Relaxed structures: Fm-3m Ir(111) on I4/mmm Ba2ZnN2(110)

12 cells of Ir(111) on 2 of Ba2ZnN2(110), with [3-2-1] along [1-1-1]; the film is strained by +0.9% and −1.6% in the plane and +0.3% along its normal. The learned potential PET-MAD placed the film on the substrate, for up to three pairs of terminations. DFT then relaxed up to 6 Å on each side of the interface, with the rest of the substrate held and the rest of the film rigid, and the same atoms of each slab alone.

The interface (Ba32Ir72N32Zn16), relaxed in r2SCAN+rVV10:
152
Lattice="2.9315 6.4571 0 -8.7945 6.4571 0 0 0 48" pbc="T T F"
Ba 0 2.092 6.8
Ba -2.93 4.366 6.8
Zn -5.873 6.453 6.827
Zn -0.01 6.453 6.827
Ba -2.931 8.55 6.8
Ba -5.862 10.823 6.8
N -5.887 4.637 6.943
N -0.024 4.637 6.943
N -5.868 8.268 6.94
N -0.005 8.268 6.94
N -0.006 1.819 9.617
N -2.942 4.638 9.618
Zn -2.937 6.457 9.624
Zn 2.926 6.457 9.624
N -2.938 8.277 9.617
N -5.874 11.095 9.618
Ba -5.866 4.459 9.714
Ba -0.003 4.459 9.714
Ba -5.864 8.46 9.712
Ba -0.001 8.46 9.712
Ba 0 2.006 12.631
Ba -2.931 4.451 12.631
N -5.863 4.633 12.631
N 0 4.633 12.631
Zn -5.863 6.457 12.631
Zn 0 6.457 12.631
N -5.863 8.281 12.631
N 0 8.281 12.631
Ba -2.931 8.463 12.631
Ba -5.863 10.908 12.631
Zn 0 0 15.562
N 0 1.824 15.562
Ba -5.863 4.451 15.562
Ba 0 4.451 15.562
N -2.931 4.633 15.562
Zn -2.931 6.457 15.562
N -2.931 8.281 15.562
Ba -5.863 8.463 15.562
Ba 0 8.463 15.562
N -5.863 11.09 15.562
Ba 0 2.006 18.494
Ba -2.931 4.451 18.494
N -5.863 4.633 18.494
N 0 4.633 18.494
Zn -5.863 6.457 18.494
Zn 0 6.457 18.494
N -5.863 8.281 18.494
N 0 8.281 18.494
Ba -2.931 8.463 18.494
Ba -5.863 10.908 18.494
Zn 0 0 21.425
N 0 1.824 21.425
Ba -5.863 4.451 21.425
Ba 0 4.451 21.425
N -2.931 4.633 21.425
Zn -2.931 6.457 21.425
N -2.931 8.281 21.425
Ba -5.863 8.463 21.425
Ba 0 8.463 21.425
N -5.863 11.09 21.425
Ba -5.862 10.822 24.242
Ba 0.004 1.911 24.25
N -5.778 4.511 24.316
N -0.131 4.529 24.299
Zn -5.849 6.334 24.347
Zn -0.024 6.36 24.347
Ba -2.945 4.42 24.399
N -5.926 8.138 24.386
N 0.07 8.18 24.402
Ba -2.917 8.403 24.424
N -5.981 11.178 26.671
Ba -5.945 4.596 27.267
Ba 0.016 4.621 27.254
Zn -2.918 6.538 27.347
Ba 0.081 8.502 27.335
Ba -5.84 8.575 27.326
N -2.809 8.377 27.438
N -2.96 4.709 27.507
Zn -5.977 12.216 28.172
N -0.121 2.259 28.766
Ir -2.949 5.063 29.526
Ir -2.798 8.133 29.456
Ir -1.077 0.902 29.953
Ir -0.807 3.559 30.185
Ir 1.685 4.707 30.248
Ir -7.52 5.78 30.227
Ir -0.628 6.315 30.173
Ir -5.048 6.835 30.179
Ir -7.414 8.49 30.153
Ir -4.903 9.555 30.241
Ir -3.304 2.516 30.281
Ir -5.364 4.178 30.279
Ir 1.016 6.14 32.334
Ir -1.661 2.353 32.413
Ir 0.791 3.435 32.414
Ir -3.838 3.977 32.403
Ir -1.425 5.051 32.364
Ir -6.023 5.583 32.4
Ir -3.587 6.663 32.401
Ir -8.244 7.194 32.408
Ir -1.182 7.698 32.405
Ir -5.792 8.264 32.355
Ir -3.346 9.328 32.4
Ir -5.558 10.974 32.407
Ir -0.11 2.164 34.604
Ir -2.313 3.778 34.593
Ir 0.13 4.849 34.592
Ir -4.499 5.389 34.601
Ir 2.57 5.938 34.591
Ir -2.067 6.469 34.615
Ir -6.697 7.01 34.589
Ir 0.378 7.538 34.592
Ir -4.256 8.082 34.61
Ir -1.818 9.15 34.593
Ir -6.46 9.692 34.591
Ir -4.019 10.776 34.598
Ir -1 0.897 36.814
Ir -3.199 2.512 36.814
Ir -0.755 3.588 36.814
Ir -5.397 4.126 36.814
Ir 1.687 4.664 36.814
Ir -2.954 5.202 36.814
Ir -7.596 5.74 36.814
Ir -0.511 6.278 36.814
Ir -5.153 6.817 36.814
Ir -2.71 7.893 36.814
Ir -7.351 8.431 36.814
Ir -4.908 9.507 36.814
Ir -1.649 2.319 39.018
Ir 0.794 3.395 39.018
Ir -3.848 3.933 39.018
Ir -1.405 5.009 39.018
Ir -6.047 5.547 39.018
Ir 1.038 6.086 39.018
Ir -3.604 6.624 39.018
Ir -8.245 7.162 39.018
Ir -1.161 7.7 39.018
Ir -5.802 8.238 39.018
Ir -3.359 9.314 39.018
Ir -5.558 10.928 39.018
Ir -0.104 2.126 41.186
Ir -2.303 3.74 41.186
Ir 0.14 4.817 41.186
Ir -4.502 5.355 41.186
Ir 2.583 5.893 41.186
Ir -2.059 6.431 41.186
Ir -6.7 6.969 41.186
Ir 0.384 7.507 41.186
Ir -4.257 8.045 41.186
Ir -1.814 9.121 41.186
Ir -6.456 9.659 41.186
Ir -4.013 10.736 41.186

The strained slab of Fm-3m Ir(111) alone (Ir72), relaxed in r2SCAN+rVV10:
72
Lattice="2.9315 6.4571 0 -8.7945 6.4571 0 0 0 24" pbc="T T F"
Ir -1.026 0.93 6.525
Ir -3.225 2.544 6.525
Ir -0.782 3.621 6.525
Ir -5.423 4.159 6.525
Ir 1.661 4.697 6.525
Ir -2.981 5.235 6.525
Ir -7.622 5.773 6.525
Ir -0.538 6.311 6.525
Ir -5.179 6.849 6.525
Ir -2.736 7.925 6.525
Ir -7.378 8.464 6.525
Ir -4.935 9.54 6.525
Ir -1.675 2.354 8.692
Ir 0.768 3.43 8.692
Ir -3.873 3.969 8.691
Ir -1.431 5.045 8.691
Ir -6.072 5.583 8.692
Ir 1.012 6.121 8.691
Ir -3.629 6.659 8.692
Ir -8.271 7.197 8.691
Ir -1.186 7.735 8.692
Ir -5.828 8.273 8.691
Ir -3.385 9.35 8.691
Ir -5.583 10.964 8.692
Ir -0.141 2.166 10.899
Ir -2.339 3.78 10.898
Ir 0.104 4.856 10.898
Ir -4.538 5.395 10.899
Ir 2.547 5.933 10.898
Ir -2.095 6.471 10.899
Ir -6.737 7.009 10.898
Ir 0.348 7.547 10.899
Ir -4.294 8.085 10.898
Ir -1.851 9.161 10.898
Ir -6.492 9.699 10.899
Ir -4.049 10.775 10.899
Ir -1.018 0.901 13.12
Ir -3.217 2.515 13.12
Ir -0.774 3.591 13.12
Ir -5.415 4.129 13.12
Ir 1.669 4.667 13.12
Ir -2.973 5.205 13.12
Ir -7.614 5.743 13.12
Ir -0.53 6.282 13.12
Ir -5.171 6.82 13.12
Ir -2.728 7.896 13.12
Ir -7.37 8.434 13.12
Ir -4.927 9.51 13.12
Ir -1.668 2.322 15.324
Ir 0.775 3.398 15.324
Ir -3.866 3.936 15.324
Ir -1.423 5.012 15.324
Ir -6.065 5.551 15.324
Ir 1.02 6.089 15.324
Ir -3.622 6.627 15.324
Ir -8.264 7.165 15.324
Ir -1.179 7.703 15.324
Ir -5.821 8.241 15.324
Ir -3.378 9.317 15.324
Ir -5.576 10.931 15.324
Ir -0.123 2.129 17.492
Ir -2.321 3.744 17.492
Ir 0.122 4.82 17.492
Ir -4.52 5.358 17.492
Ir 2.564 5.896 17.492
Ir -2.077 6.434 17.492
Ir -6.719 6.972 17.492
Ir 0.366 7.51 17.492
Ir -4.276 8.048 17.492
Ir -1.833 9.124 17.492
Ir -6.474 9.662 17.492
Ir -4.031 10.739 17.492
